Relaxed surfaces of MoTa6N7 (P-6)

Miller indices refer to the conventional cell with roughly a = 7.8 Å, c = 2.9 Å. A slab's termination, or an adsorbate's site, needn't be the most stable one. Unless it was free, the lattice is the bulk crystal's, which may come from another functional.

A (10-10) slab (2 Mo, 14 N and 12 Ta atoms), relaxed in r2SCAN with the first 11 atoms held:
28
Lattice="2.8704 0 0 0 7.7519 0 0 0 27.6688" pbc="T T F"
N 1.435 6.651 11.591
Ta 0 3.327 12.249
N 1.435 1.663 12.565
Ta 0 6.08 13.196
N 1.435 4.435 13.506
Ta 0 1.113 14.163
N 1.435 7.19 14.471
Mo 0 3.876 15.113
N 1.435 2.204 15.433
Ta 0 6.631 16.071
N 1.435 4.989 16.401
Ta 0 4.99 7.535
N 1.435 3.521 7.846
Mo 0 7.636 8.571
N 1.435 6.046 8.762
Ta 0 2.771 9.264
N 1.435 1.144 9.666
Ta 0 5.517 10.333
N 1.435 3.839 10.646
Ta 0 0.57 11.254
Ta 0 1.672 17.021
N 1.435 0.006 17.323
Ta 0 4.475 18.027
N 1.435 2.796 18.302
Ta 0 7.147 18.968
N 1.435 5.592 19.11
Ta 0 2.062 19.84
N 1.435 0.61 20.03

A (12-30) slab (5 Mo, 35 N and 30 Ta atoms), relaxed in r2SCAN with the first 28 atoms held:
70
Lattice="2.8704 0 0 0 20.5096 0 0 0 25.9161" pbc="T T F"
Ta 0 4.408 10.838
Mo 0 7.325 10.841
Ta 0 10.246 10.835
Ta 0 13.195 10.837
Ta 0 16.106 10.831
Ta 0 1.461 10.854
Ta 0 19.043 10.852
N 1.435 1.475 12.529
N 1.435 4.404 12.533
N 1.435 7.323 12.543
N 1.435 10.25 12.525
N 1.435 13.18 12.541
N 1.435 16.115 12.533
N 1.435 19.036 12.526
Mo 0 0 13.378
Ta 0 2.921 13.372
Ta 0 5.87 13.374
Ta 0 8.781 13.368
Ta 0 11.718 13.389
Ta 0 14.645 13.391
Ta 0 17.593 13.376
N 1.435 -0.002 15.081
N 1.435 2.925 15.062
N 1.435 5.855 15.078
N 1.435 8.79 15.07
N 1.435 11.711 15.063
N 1.435 14.66 15.066
N 1.435 17.589 15.07
N 1.435 1.458 7.648
N 1.435 4.407 7.645
N 1.435 10.272 7.643
N 1.435 19.02 7.646
N 1.435 7.335 7.667
N 1.435 13.227 7.664
N 1.435 16.064 7.665
Ta 0 0.006 8.257
Ta 0 2.927 8.255
Ta 0 5.851 8.267
Ta 0 8.791 8.267
Ta 0 11.721 8.259
Mo 0 14.653 8.304
Ta 0 17.589 8.256
N 1.435 2.927 10.01
N 1.435 5.863 9.998
N 1.435 8.792 9.996
N 1.435 11.726 10.003
N 1.435 14.648 10.046
N 1.435 17.578 10
N 1.435 20.505 10.018
Ta 0 1.46 15.924
Ta 0 4.388 15.927
Ta 0 7.326 15.925
Ta 0 10.262 15.921
Mo 0 13.184 15.905
Ta 0 16.11 15.92
Ta 0 19.053 15.918
N 1.435 1.476 17.587
N 1.435 4.359 17.58
N 1.435 7.357 17.577
N 1.435 10.258 17.583
N 1.435 13.184 17.62
N 1.435 16.105 17.572
N 1.435 19.04 17.569
Mo 0 5.857 18.349
Ta 0 2.949 18.447
Ta 0 8.765 18.443
Ta 0 11.731 18.426
Ta 0 14.645 18.42
Ta 0 20.494 18.447
Ta 0 17.59 18.455

A (11-20) slab (3 Mo, 21 N and 18 Ta atoms), relaxed in r2SCAN with the first 16 atoms held:
42
Lattice="2.8704 0 0 0 13.4267 0 0 0 26.5278" pbc="T T F"
N 1.435 7.033 11.326
Ta 0 11.509 11.326
N 1.435 4.165 11.867
Ta 0 8.621 11.861
N 1.435 1.288 12.417
Ta 0 5.763 12.417
Ta 0 2.867 12.972
N 1.435 11.819 12.971
Mo 0 0 13.53
N 1.435 8.951 13.53
N 1.435 6.071 14.092
Ta 0 10.562 14.079
N 1.435 3.191 14.631
Ta 0 7.671 14.651
N 1.435 0.32 15.202
Ta 0 4.796 15.202
N 1.435 0.297 7.653
Ta 0 1.716 8.032
N 1.435 10.846 8.178
Ta 0 12.354 8.525
N 1.435 7.992 8.737
Ta 0 9.532 9.066
N 1.435 5.219 9.263
N 1.435 2.267 9.637
Mo 0 6.723 9.656
Ta 0 3.917 10.152
N 1.435 12.773 10.239
Ta 0 0.969 10.767
N 1.435 9.896 10.771
Ta 0 1.919 15.75
N 1.435 10.865 15.735
N 1.435 8.017 16.319
Ta 0 12.489 16.281
N 1.435 5.056 16.82
Ta 0 9.577 16.939
Mo 0 6.633 17.275
N 1.435 2.263 17.378
N 1.435 12.846 17.908
Ta 0 3.865 17.955
Ta 0 0.996 18.513
N 1.435 10.155 18.452
Ta 0 11.561 18.942

A (21-30) slab (5 Mo, 35 N and 30 Ta atoms), relaxed in r2SCAN with the first 26 atoms held:
70
Lattice="2.8704 0 0 0 20.5096 0 0 0 27.4528" pbc="T T F"
N 1.435 16.526 11.421
Ta 0 18.21 11.679
N 1.435 8.79 11.789
Ta 0 10.475 12.024
N 1.435 1.054 12.145
Ta 0 2.71 12.391
N 1.435 13.815 12.525
Ta 0 15.475 12.75
N 1.435 6.068 12.886
Ta 0 7.744 13.132
N 1.435 18.825 13.236
Mo 0 0 13.481
N 1.435 11.1 13.598
Ta 0 12.774 13.836
N 1.435 3.341 13.959
Ta 0 5.026 14.216
N 1.435 16.115 14.327
Ta 0 17.8 14.561
N 1.435 8.379 14.682
Ta 0 10.035 14.928
N 1.435 0.63 15.062
Ta 0 2.29 15.287
N 1.435 13.393 15.423
Ta 0 15.069 15.669
N 1.435 5.64 15.773
Mo 0 7.325 16.018
N 1.435 19.748 7.632
Ta 0 0.699 7.752
N 1.435 12.007 8.026
Ta 0 13.466 8.15
N 1.435 4.292 8.33
Mo 0 5.713 8.584
N 1.435 17.036 8.687
Ta 0 18.584 8.757
N 1.435 9.301 9.047
Ta 0 10.834 9.129
N 1.435 1.47 9.247
Ta 0 3.141 9.445
N 1.435 14.275 9.595
Ta 0 15.944 9.798
N 1.435 6.518 10.028
Ta 0 8.188 10.154
N 1.435 19.259 10.375
Ta 0 0.421 10.594
N 1.435 11.523 10.725
Mo 0 13.197 10.955
N 1.435 3.751 11.08
Ta 0 5.449 11.311
N 1.435 18.414 16.127
Ta 0 20.097 16.388
N 1.435 10.62 16.496
Ta 0 12.322 16.728
N 1.435 2.916 16.846
Ta 0 4.608 17.07
N 1.435 15.718 17.216
Ta 0 17.343 17.526
N 1.435 7.95 17.656
Ta 0 9.624 17.905
N 1.435 0.229 17.983
Ta 0 1.912 18.257
N 1.435 12.923 18.27
Mo 0 14.528 18.396
N 1.435 5.247 18.588
Ta 0 6.846 18.911
N 1.435 18.128 18.922
Ta 0 19.566 19.198
N 1.435 10.427 19.292
Ta 0 11.912 19.536
N 1.435 2.711 19.647
Ta 0 4.189 19.875

A (24-61) slab (9 Mo, 63 N and 54 Ta atoms), relaxed in r2SCAN with the first 42 atoms held:
126
Lattice="9.6461 0 0 -3.7181 13.345 0 0 0 24.3955" pbc="T T F"
N 5.677 0.129 10.938
N 7.908 2.036 10.946
N 0.482 3.947 10.931
N 2.71 5.846 10.948
N 4.924 7.749 10.938
N -2.499 9.656 10.935
N -0.261 11.575 10.932
Ta 0.449 1.73 11.142
Ta 2.674 3.648 11.122
Ta 4.886 5.54 11.128
Ta 7.124 7.459 11.126
Mo -0.302 9.358 11.132
Ta 1.912 11.257 11.129
Ta 4.155 13.17 11.143
N 1.749 0.224 12.093
N 3.969 2.123 12.099
N 6.199 4.029 12.106
N -1.226 5.941 12.092
N 1.002 7.84 12.109
N 3.215 9.742 12.099
N 5.439 11.649 12.095
Ta 6.165 1.818 12.304
Ta 8.387 3.723 12.302
Ta 0.966 5.641 12.283
Ta 3.178 7.533 12.288
Ta 5.416 9.453 12.286
Mo -2.01 11.351 12.292
Ta 0.204 13.25 12.29
N 7.448 0.298 13.256
N 0.04 2.217 13.253
N 2.261 4.116 13.259
N 4.491 6.023 13.266
N 6.712 7.934 13.252
N -0.707 9.833 13.269
N 1.507 11.736 13.259
Ta -0.743 7.635 13.443
Ta 1.47 9.527 13.449
Ta 3.708 11.446 13.447
Mo 0 0 13.453
Ta 2.214 1.899 13.45
Ta 4.456 3.812 13.464
Ta 6.678 5.717 13.462
N 2.689 3.627 7.638
N 4.908 5.526 7.637
Ta 2.605 1.495 7.726
N 0.49 1.7 7.655
Ta 7.026 5.276 7.733
Ta -0.36 7.177 7.743
N 7.151 7.413 7.658
Ta 1.864 9.073 7.744
N -0.264 9.307 7.685
Ta 4.087 10.986 7.726
N 1.95 11.213 7.656
Ta -3.336 12.899 7.727
N 4.191 13.127 7.658
Mo 4.786 3.424 7.806
N 0.146 13.34 8.649
Ta 8.298 1.572 8.736
N 6.105 1.884 8.696
Ta 0.876 3.491 8.719
N 8.309 3.81 8.654
N 0.887 5.73 8.663
Ta 5.31 7.288 8.725
N 3.1 7.622 8.668
Ta -2.099 9.185 8.744
N 5.34 9.524 8.667
Ta 0.145 11.103 8.742
N -2.068 11.421 8.672
Ta 2.364 13.017 8.733
Mo 3.091 5.395 8.759
N 9.617 0.039 9.803
N 2.181 1.954 9.786
N 4.424 3.843 9.838
N 6.634 5.769 9.79
N -0.793 7.669 9.793
N 1.44 9.579 9.795
N 3.669 11.481 9.8
Ta 4.397 1.643 9.991
Ta 6.604 3.532 9.996
Ta -0.806 5.455 9.995
Mo 1.407 7.36 10.011
Ta 3.629 9.254 10.004
Ta 5.869 11.165 10.006
Ta -1.551 13.072 10
N 3.502 0.407 14.423
N 5.724 2.288 14.411
N 7.988 4.228 14.411
N 0.526 6.124 14.42
N 2.759 8.041 14.413
N 4.995 9.952 14.411
N -2.442 11.852 14.434
Ta 5.715 0.096 14.593
Mo 7.941 1.992 14.574
Ta 0.516 3.9 14.599
Ta 2.731 5.813 14.595
Ta 4.964 7.725 14.595
Ta -2.459 9.62 14.592
Ta -0.243 11.529 14.585
N 6.297 6.237 15.548
N 9.255 0.455 15.626
N 1.814 2.375 15.582
N 3.994 4.266 15.553
N -1.165 8.095 15.585
N 1.057 10.022 15.588
N 3.303 11.93 15.568
Mo 6.203 4.024 15.735
Ta 1.782 0.162 15.817
Ta 4.035 2.09 15.843
Ta -1.201 5.859 15.849
Ta 1.037 7.801 15.823
Ta 3.259 9.701 15.831
Ta 5.498 11.596 15.831
N 5.35 0.546 16.642
N 7.569 2.424 16.556
N 2.351 6.264 16.626
N 4.577 8.166 16.621
N 6.79 10.054 16.64
N -0.62 11.983 16.634
N 0.139 4.335 16.657
Mo 4.458 6.058 16.746
Ta 7.426 0.377 16.824
Ta -0.051 2.269 16.817
Ta 2.254 4.231 16.835
Ta 6.61 7.94 16.841
Ta -0.789 9.919 16.828
Ta 1.452 11.816 16.835
